Relaxed structures from a DFT study of the aqueous equilibrium [W(OH)3(H2O)3]⁺ ⇌ [W(OH)4(H2O)2] + H⁺

They can include metastable forms and fragments. Learned potentials proposed many of the starting structures.

A dissolved species (9 H, 6 O and 1 W atoms, charge +1, triplet), relaxed in B3LYP-D4 in a continuum of water:
16
pbc="F F F"
W -0.111 0.072 0.368
O -0.422 0.352 2.252
O -1.103 1.568 -0.441
O 0.896 -1.621 0.377
O -1.908 -1.104 0.184
O 1.662 1.285 0.582
O 0.441 -0.147 -1.83
H -0.183 0.24 -2.466
H -0.602 2.367 -0.674
H 1.865 -1.567 0.328
H -2.621 -0.733 -0.365
H -1.217 -0.052 2.638
H 2.315 1.236 -0.138
H 0.625 -1.052 -2.134
H -1.797 -2.031 -0.094
H 2.161 1.188 1.413

A dissolved species (7 H, 5 O and 1 W atoms, charge +1, triplet), relaxed in B3LYP-D4 in a continuum of water:
13
pbc="F F F"
W -0.034 0.012 -0.084
O -1.147 -1.274 -1.405
O -0.347 -1.265 1.321
O 1.49 -0.183 -1.242
O -1.263 1.47 -0.348
O 1.063 1.336 1.211
H -1.517 -2.087 -1.016
H -0.713 -1.538 -2.237
H 0.007 -1.051 2.202
H 2.296 0.305 -1.001
H -2.012 1.305 -0.946
H 0.549 2.038 1.651
H 1.628 0.933 1.894

A dissolved species (9 H, 6 O and 1 W atoms, charge +1, triplet), relaxed in B3LYP-D4 in a continuum of water:
16
pbc="F F F"
W -0.289 0.052 -0.323
O 1.417 0.51 -1.19
O -1.464 -0.746 1.039
O -1.566 0.687 -1.624
O -0.358 1.952 0.693
O -0.253 -1.842 -1.362
O 1.228 -0.7 1.209
H 1.867 1.328 -0.923
H -1.693 -0.219 1.821
H -1.879 1.601 -1.515
H -0.472 1.923 1.66
H 0.389 2.555 0.523
H 0.598 -2.099 -1.761
H -0.563 -2.615 -0.857
H 0.939 -1.448 1.759
H 2.099 -0.939 0.851

A dissolved species (9 H, 6 O and 1 W atoms, charge +1, triplet), relaxed in B3LYP-D4 in a continuum of water:
16
pbc="F F F"
W -0.027 0.11 0.41
O -0.49 0.545 2.233
O -0.828 1.618 -0.57
O 0.941 -1.591 0.623
O -1.901 -0.925 0.156
O 1.847 1.138 0.717
O 0.642 -0.313 -1.731
H 0.065 0.027 -2.434
H -0.244 2.35 -0.827
H 0.458 -2.419 0.469
H -2.473 -0.62 -0.572
H -1.353 0.233 2.553
H 1.817 2.111 0.696
H 0.829 -1.242 -1.948
H -1.864 -1.896 0.089
H 2.581 0.874 0.135

A dissolved species (9 H, 6 O and 1 W atoms, charge +1, triplet), relaxed in B3LYP-D4 in a continuum of water:
16
pbc="F F F"
W 0.357 0.163 -0.028
O 2.163 0.777 -0.321
O 0.606 0.276 2.11
O -0.641 1.858 0.076
O 0.128 0.1 -2.175
O 0.615 -1.784 0.12
O -1.793 -0.575 0.112
H -2.423 0.037 0.528
H 0.455 -2.318 -0.676
H -1.084 2.168 -0.73
H -0.647 -0.381 -2.517
H 2.701 0.966 0.466
H 0.048 0.921 2.581
H -1.918 -1.438 0.542
H 0.54 -0.561 2.603
H 0.893 -0.209 -2.691

A dissolved species (9 H, 6 O and 1 W atoms, charge +1, triplet), relaxed in B3LYP-D4 in a continuum of water:
16
pbc="F F F"
W 0.141 -0.241 -0.365
O 1.57 -0.664 0.92
O -0.928 0.053 1.632
O -1.672 0.249 -0.951
O -0.458 -2.317 -0.342
O 1.019 -0.572 -2.052
O 0.768 1.822 -0.424
H 1.47 0.184 -2.464
H 1.295 2.137 0.332
H -1.662 0.69 1.636
H -1.893 1.19 -1.041
H -0.06 -2.87 0.354
H 2.116 0.06 1.264
H -1.416 -2.49 -0.315
H 0.071 2.487 -0.57
H -0.36 0.281 2.386

A dissolved species (7 H, 5 O and 1 W atoms, charge +1, triplet), relaxed in B3LYP-D4 in a continuum of water:
13
pbc="F F F"
W 0.057 -0.086 -0.003
O 1.238 1.254 0.716
O -0.472 1.134 -1.696
O 0.744 -1.456 -1.168
O 0.605 -1.326 1.672
O -1.811 -0.069 0.462
H 1.306 2.092 0.226
H 0.625 -0.907 2.55
H 0.139 -2.175 1.778
H 0.691 -1.288 -2.125
H -2.066 -0.564 1.26
H 0.217 1.714 -2.067
H -1.275 1.678 -1.606

A dissolved species (9 H, 6 O and 1 W atoms, charge +1, singlet), relaxed in B3LYP-D4 in a continuum of water:
16
pbc="F F F"
W 0.09 0.532 0.588
O 0.34 2.039 1.396
O 1.887 -0.438 1.185
O -0.701 -0.768 1.893
O -0.053 -1.36 -0.821
O -1.841 0.901 -0.207
O 0.915 1.165 -1.329
H 2.611 -0.657 0.576
H 1.854 -1.131 1.869
H -1.671 -0.805 1.904
H -0.201 -1.216 -1.77
H -0.691 -2.04 -0.55
H -2.647 0.529 0.192
H -2.015 1.035 -1.155
H 0.351 1.353 -2.099
H 1.771 0.86 -1.67

A dissolved species (9 H, 6 O and 1 W atoms, charge +1, singlet), relaxed in B3LYP-D4 in a continuum of water:
16
pbc="F F F"
W -0.156 -0.638 -0.449
O 0.491 1.431 0.494
O -2.029 -0.1 0.392
O -0.542 0.547 -2.02
O 1.821 -0.549 -1.226
O 0.565 -1.102 1.558
O -0.531 -2.268 -0.885
H 0.353 1.562 1.446
H 0.126 2.219 0.059
H -2.17 0.044 1.343
H -2.679 0.442 -0.089
H -1.432 0.934 -2.037
H 2.62 -0.494 -0.677
H 2.002 -0.086 -2.064
H 0.055 -0.886 2.356
H 1.505 -1.058 1.801

A dissolved species (9 H, 6 O and 1 W atoms, charge +1, singlet), relaxed in B3LYP-D4 in a continuum of water:
16
pbc="F F F"
W 0.275 -0.078 0.729
O 1.856 1.162 0.022
O -1.235 1.472 0.463
O -1.302 -1.491 0.831
O -0.289 -0.147 -1.563
O 1.526 -1.529 0.138
O 0.506 0.192 2.421
H 2.681 0.757 -0.302
H 1.723 1.991 -0.465
H -1.069 2.33 0.041
H -2.182 1.276 0.359
H -2.219 -1.297 0.573
H -1.156 -2.447 0.722
H 0.423 -0.412 -2.168
H -0.693 0.645 -1.954
H 1.155 -2.425 0.153

A dissolved species with 12 outer waters (33 H, 18 O and 1 W atoms, charge +1, triplet), relaxed in B3LYP-D4 in a continuum of water:
52
pbc="F F F"
W 0.348 0.809 0.771
O -0.306 1.073 2.558
O -0.269 2.386 -0.191
O 1.34 -0.942 1.122
O -1.441 -0.188 0.165
O 2.153 1.863 1.388
O 1.228 0.347 -1.281
H 0.74 0.777 -2.037
H 0.36 3.125 -0.356
H 1.358 -1.593 0.396
H -1.833 0.113 -0.71
H -1.223 0.757 2.761
H 2.71 2.079 0.595
H 1.222 -0.624 -1.468
H -1.413 -1.189 0.149
H 2.72 1.265 1.949
O -2.851 0.201 3.154
H -3.257 0.036 2.289
H -2.669 -0.7 3.524
O 3.366 -0.163 2.679
H 4.248 -0.379 2.341
H 2.728 -0.651 2.093
O -1.247 -2.837 0.141
H -0.888 -3.021 1.038
H -2.071 -3.372 0.039
O -2.145 -2.216 4.197
H -2.777 -2.931 4.029
H -1.352 -2.438 3.65
O 0.007 -2.759 2.606
H 0.54 -2.031 2.184
H 0.65 -3.418 2.908
O 1.565 4.351 -1.032
H 2.29 3.698 -1.11
H 1.157 4.375 -1.924
O -3.543 -4.31 -0.139
H -3.517 -4.911 -0.901
H -4.326 -3.757 -0.292
O 3.333 2.155 -1.014
H 4.26 1.936 -1.193
H 2.799 1.382 -1.301
O -0.099 1.456 -3.334
H 0.018 2.432 -3.44
H 0.107 1.068 -4.198
O 0.951 -2.343 -1.39
H 0.126 -2.679 -0.963
H 1.467 -3.117 -1.657
O 0.237 4.176 -3.519
H 0.718 4.478 -4.307
H -0.604 4.661 -3.54
O -2.437 0.662 -2.129
H -2.837 -0.046 -2.656
H -1.645 0.953 -2.643

A dissolved species with 12 outer waters (33 H, 18 O and 1 W atoms, charge +1, triplet), relaxed in B3LYP-D4 in a continuum of water:
52
pbc="F F F"
W -0.105 0.621 0.426
O -0.397 1.293 2.235
O -1.204 1.871 -0.629
O 0.973 -1.002 0.95
O -1.863 -0.641 0.522
O 1.572 1.934 0.371
O 0.454 -0.155 -1.596
H -0.149 0.048 -2.37
H -0.777 2.385 -1.354
H 0.652 -1.457 1.759
H -2.66 -0.22 0.104
H -1.121 0.835 2.716
H 2.012 1.972 -0.521
H 0.659 -1.121 -1.63
H -1.791 -1.575 0.146
H 2.3 1.772 1.058
O 1.562 0.645 4.003
H 1.462 1.11 4.848
H 0.849 1 3.411
O 3.673 -1.052 0.902
H 2.679 -1.062 0.878
H 3.946 -0.968 -0.024
O -1.018 0.484 -3.706
H -0.722 0.072 -4.532
H -1.994 0.299 -3.639
O -1.691 -3.083 -0.439
H -2.248 -3.187 -1.226
H -0.762 -3.145 -0.766
O -3.669 0.071 -3.397
H -3.916 -0.866 -3.423
H -3.773 0.341 -2.451
O 0.324 -1.806 3.578
H 0.639 -2.584 4.063
H 0.859 -1.045 3.902
O -3.634 0.893 -0.797
H -4.328 1.402 -0.351
H -2.81 1.461 -0.795
O 2.409 1.765 -2.158
H 1.96 0.894 -2.18
H 3.324 1.614 -2.439
O -0.056 3.002 -2.921
H -0.42 2.199 -3.354
H 0.881 2.77 -2.765
O 0.948 -2.763 -1.056
H 1.112 -2.279 -0.204
H 1.731 -3.304 -1.234
O -2.205 -0.632 3.368
H -1.387 -1.14 3.568
H -2.324 -0.778 2.409
O 3.447 1.407 2.118
H 2.9 1.164 2.901
H 3.698 0.537 1.722

A dissolved species with 12 outer waters (33 H, 18 O and 1 W atoms, charge +1, triplet), relaxed in B3LYP-D4 in a continuum of water:
52
pbc="F F F"
W -0.428 1.232 0.483
O -0.747 2.032 2.2
O -1.286 2.548 -0.737
O 0.513 -0.427 1.101
O -2.297 0.209 0.589
O 1.449 2.319 0.392
O 0.091 0.281 -1.527
H -0.547 0.518 -2.245
H -0.731 3.324 -0.964
H 1.48 -0.369 1.255
H -2.686 -0.165 -0.269
H -1.435 1.614 2.773
H 2.077 1.89 -0.241
H 0.138 -0.711 -1.474
H -2.236 -0.542 1.24
H 1.945 2.356 1.27
O -2.413 0.564 3.893
H -3.366 0.703 3.784
H -2.234 -0.3 3.461
O 3.344 -0.2 1.252
H 3.939 -0.958 1.356
H 3.388 0.052 0.307
O 2.844 2.118 2.61
H 3.217 1.267 2.281
H 3.598 2.723 2.681
O -3.296 -0.764 -1.617
H -2.888 -0.17 -2.283
H -2.838 -1.634 -1.696
O 3.092 -2.139 -1.751
H 3.171 -1.17 -1.636
H 3.769 -2.517 -1.169
O -2.507 -3.939 1.166
H -2.351 -3.757 0.208
H -2.012 -4.751 1.353
O -1.958 1.257 -2.98
H -1.854 1.91 -2.236
H -1.928 1.759 -3.807
O 0.624 4.664 -0.965
H 1.11 3.983 -0.456
H 1.105 4.735 -1.804
O 0.485 -2.288 -0.867
H 0.512 -1.789 -0.012
H 1.424 -2.366 -1.163
O -1.616 -1.659 2.379
H -0.715 -1.453 2.042
H -1.878 -2.533 1.994
O 2.809 0.74 -1.404
H 3.274 1.19 -2.125
H 1.887 0.592 -1.715
O -1.987 -3.185 -1.443
H -1.033 -2.945 -1.334
H -2.02 -3.847 -2.15

A dissolved species with 12 outer waters (33 H, 18 O and 1 W atoms, charge +1, triplet), relaxed in B3LYP-D4 in a continuum of water:
52
pbc="F F F"
W -0.583 -0.266 0.594
O -0.879 0.293 2.41
O -1.525 1.237 -0.337
O 0.427 -1.951 0.913
O -2.454 -1.309 0.759
O 1.301 0.777 0.408
O -0.326 -0.965 -1.547
H -0.973 -0.597 -2.196
H -1.098 2.121 -0.403
H 1.373 -1.839 1.127
H -3.225 -0.695 0.622
H -0.251 0.914 2.847
H 1.569 0.869 -0.566
H -0.291 -1.952 -1.642
H -2.601 -2.111 0.17
H 2.039 0.258 0.856
O 0.105 2.713 -3.137
H -0.656 2.105 -3.239
H -0.08 3.187 -2.296
O -1.941 0.724 -2.921
H -2.851 0.622 -3.235
H -2 0.991 -1.965
O -0.419 3.796 -0.618
H 0.261 3.816 0.098
H -1.02 4.534 -0.439
O 0.846 2.062 3.698
H 0.473 2.605 4.409
H 1.089 2.684 2.972
O 2.774 0.167 4.182
H 2.082 0.865 4.078
H 2.387 -0.485 4.786
O -4.116 0.761 0.324
H -4.685 0.711 -0.459
H -3.261 1.143 0.004
O 2.997 -0.778 1.666
H 2.982 -0.474 2.615
H 3.929 -0.801 1.402
O -2.797 -3.465 -0.726
H -1.858 -3.653 -0.977
H -3.251 -3.271 -1.56
O 1.823 0.811 -2.151
H 1.275 1.538 -2.546
H 1.248 0.025 -2.229
O -0.134 -3.599 -1.141
H 0.55 -4.22 -1.486
H 0.201 -3.211 -0.294
O 1.444 3.346 1.354
H 1.496 2.43 0.988
H 2.331 3.722 1.247
O 1.7 -5.363 -2.192
H 2.406 -4.934 -2.701
H 2.167 -5.89 -1.524

A dissolved species with 12 outer waters (33 H, 18 O and 1 W atoms, charge +1, triplet), relaxed in B3LYP-D4 in a continuum of water:
52
pbc="F F F"
W -0.205 -0.576 1.448
O -0.313 -0.881 3.346
O -1.332 1.039 1.253
O 0.971 -2.143 0.968
O -1.92 -1.823 1.108
O 1.496 0.669 1.834
O 0.05 -0.281 -0.777
H -0.438 0.422 -1.296
H -0.834 1.88 1.192
H 1.926 -1.952 0.942
H -2.407 -1.716 0.23
H -0.906 -1.605 3.66
H 1.369 1.603 1.485
H -0.047 -1.14 -1.263
H -1.706 -2.78 1.231
H 2.348 0.294 1.476
O -1.695 -3.168 4.173
H -2.659 -3.118 4.085
H -1.395 -3.66 3.377
O 1.383 2.97 -1.769
H 1.971 2.178 -1.808
H 1.842 3.676 -2.249
O -0.909 0.455 -4.816
H -0.526 -0.435 -4.758
H -1.798 0.313 -5.178
O -3.192 1.265 -0.702
H -2.548 1.539 -1.389
H -2.609 1.191 0.098
O -0.683 -4.155 1.77
H -0.651 -5 1.298
H 0.115 -3.642 1.495
O -0.973 1.631 -2.325
H -0.201 2.238 -2.255
H -0.945 1.245 -3.233
O 2.597 0.49 -1.598
H 2.805 0.068 -2.446
H 1.71 0.142 -1.342
O 3.539 -0.622 0.721
H 4.466 -0.473 0.962
H 3.425 -0.251 -0.186
O 0.179 -2.862 -1.553
H 0.505 -2.832 -0.62
H -0.655 -3.356 -1.51
O -3.254 -1.404 -1.106
H -2.721 -1.587 -1.895
H -3.29 -0.409 -1.042
O 1.534 5.243 2.336
H 1.299 6.081 1.908
H 2.496 5.291 2.451
O 0.75 3.008 0.918
H 1.041 3.826 1.384
H 0.992 3.117 -0.031

A dissolved species with 12 outer waters (33 H, 18 O and 1 W atoms, charge +1, triplet), relaxed in B3LYP-D4 in a continuum of water:
52
pbc="F F F"
W -0.69 0.434 0.915
O -0.709 0.731 2.833
O -1.873 1.921 0.305
O 0.435 -1.208 0.802
O -2.438 -0.768 1.129
O 1.017 1.723 0.79
O -0.604 0.127 -1.331
H -1.43 0.446 -1.775
H -1.436 2.761 0.091
H 1.377 -1.077 0.543
H -2.809 -1.185 0.293
H -1.46 0.349 3.319
H 1.426 1.7 -0.122
H -0.545 -0.837 -1.549
H -2.406 -1.472 1.845
H 1.766 1.458 1.413
O -2.283 -2.595 3.024
H -1.306 -2.729 3.122
H -2.585 -2.259 3.882
O -0.587 -2.587 -1.309
H -0.151 -2.343 -0.454
H 0.042 -3.142 -1.792
O 0.444 -2.753 2.993
H 0.478 -2.255 2.131
H 0.868 -3.608 2.826
O -3.107 0.952 -1.945
H -2.908 1.477 -1.134
H -3.371 1.586 -2.628
O 1.967 1.226 -1.635
H 2.272 1.851 -2.344
H 1.093 0.878 -1.901
O 3.022 0.839 2.257
H 2.564 0.329 2.971
H 3.24 0.179 1.565
O 1.465 -0.389 4.169
H 0.693 0.093 3.796
H 1.281 -1.315 3.906
O 3.672 1.437 -5.709
H 4.179 1.943 -6.363
H 2.928 1.068 -6.212
O -3.295 -1.766 -1.162
H -3.325 -0.903 -1.624
H -2.434 -2.16 -1.411
O 3.06 -0.729 -0.046
H 3.603 -1.403 -0.481
H 2.825 -0.07 -0.741
O 2.908 2.922 -3.519
H 2.279 3.6 -3.809
H 3.152 2.427 -4.339
O -4.331 2.015 1.572
H -3.454 2.008 1.123
H -4.522 1.077 1.725
